Relaxed point defects in ZrHf4N5 (R-3m)

Each is one defect in a periodic cell, named by the atoms that it adds and removes. Nearby atoms may have rearranged, and its site needn't be the most stable one. Unless it was free, the lattice is the bulk crystal's, which may come from another functional.

One N vacancy (Hf36N44Zr9), relaxed in r2SCAN:
89
Lattice="-3.1811 3.6733 13.5356 -7.9529 -4.5916 13.5356 -1.5906 -0.9183 27.0711" pbc="T T T"
Hf -3.178 -1.835 5.498
Hf -1.589 0.916 5.498
N -1.59 -0.918 6.769
N -3.185 -1.839 9.486
N -1.591 0.918 9.486
Hf -4.772 -2.755 10.908
Hf -3.174 0.003 10.911
N -6.349 -3.666 12.15
N -1.6 -0.924 12.124
N -3.191 1.84 12.131
N -4.77 -0.929 12.151
Zr -7.952 -4.591 13.535
Zr -3.159 -1.824 13.547
Zr -4.772 0.919 13.536
Zr -1.61 0.93 13.506
N -4.774 -2.756 14.927
N -3.214 -0.006 14.927
Hf -1.57 -0.906 16.148
Hf -6.366 -3.675 16.174
Hf -4.772 -0.915 16.172
Hf -3.143 1.814 16.151
N -7.951 -4.591 17.59
N -6.36 -1.84 17.595
N -3.186 -1.839 17.592
N -4.773 0.913 17.589
Hf -6.361 -3.672 19.045
Hf -7.95 -0.92 19.035
Hf -4.771 -0.919 19.04
Hf -1.596 -0.922 19.032
Hf -3.182 1.839 19.034
N -7.956 -2.755 20.306
N -4.771 -2.755 20.311
N -6.364 0.002 20.306
N -3.18 0.003 20.306
Hf -7.951 -4.59 21.575
Hf -6.362 -1.838 21.572
Hf -3.182 -1.837 21.57
Hf -4.772 0.917 21.572
N -6.363 -3.674 23.02
N -7.951 -0.911 23.019
N -4.771 -0.915 23.02
N -1.588 -0.917 23.017
N -3.181 1.836 23.022
Hf -9.542 -1.839 24.447
Hf -6.364 -1.84 24.447
Hf -3.177 -1.834 24.443
Hf -4.765 0.923 24.446
Hf -7.951 -4.591 24.467
N -7.952 -2.744 25.659
N -4.763 -2.75 25.662
N -6.371 0.007 25.687
N -3.183 -0.01 25.667
Zr -6.344 -3.663 27.045
Zr -3.181 1.814 27.042
Zr -7.955 -0.945 27.086
Zr -4.771 -0.919 27.071
N -9.552 -1.806 28.466
N -6.355 -1.807 28.463
N -3.183 -1.838 28.497
N -4.793 0.893 28.462
Hf -7.956 -2.782 29.686
Hf -4.813 -2.779 29.686
Hf -6.359 -0.002 29.708
Hf -3.182 0.044 29.687
N -7.955 -0.915 31.131
N -4.777 -0.917 31.124
N -9.546 -3.673 31.15
N -6.361 -3.672 31.153
Hf -7.953 -2.752 32.57
Hf -6.363 0.001 32.576
N -7.955 -4.593 33.825
N -9.545 -1.839 33.842
N -6.361 -1.839 33.842
N -4.768 0.918 33.842
Hf -9.546 -3.671 35.108
Hf -6.361 -3.673 35.111
Hf -7.954 -0.918 35.107
Hf -4.773 -0.918 35.108
N -7.945 -2.757 36.555
N -6.359 -0.001 36.556
Hf -9.545 -3.67 37.983
Hf -7.956 -0.918 37.983
N -9.534 -1.841 39.194
Zr -7.977 -2.743 40.621
N -9.522 -3.696 42.002
N -7.923 -0.927 41.999
Hf -9.568 -1.825 43.222
N -11.135 -2.757 44.686
Hf -11.134 -2.758 48.644
